Relaxed crystal structures

YCuO2 (I4/mmm), relaxed in r2SCAN+U:
{"group": "I4/mmm", "cell": {"a": 10.486, "c": 4.639}, "sites": [["Y", "8i", 0.3202, 0, 0], ["Cu", "8f", 0.25, 0.25, 0.25], ["O", "8h", 0.1553, 0.1553, 0], ["O", "8j", 0.1358, 0.5, 0]]}

YCuO2 (P63/mmc), relaxed in r2SCAN+U:
{"group": "P6_3/mmc", "cell": {"a": 3.524, "c": 22.836}, "sites": [["Y", "4f", "1/3", "2/3", 0.625], ["Cu", "2a", 0, 0, 0], ["Cu", "2c", "1/3", "2/3", 0.25], ["O", "4e", 0, 0, 0.0799], ["O", "4f", "1/3", "2/3", 0.1701]]}
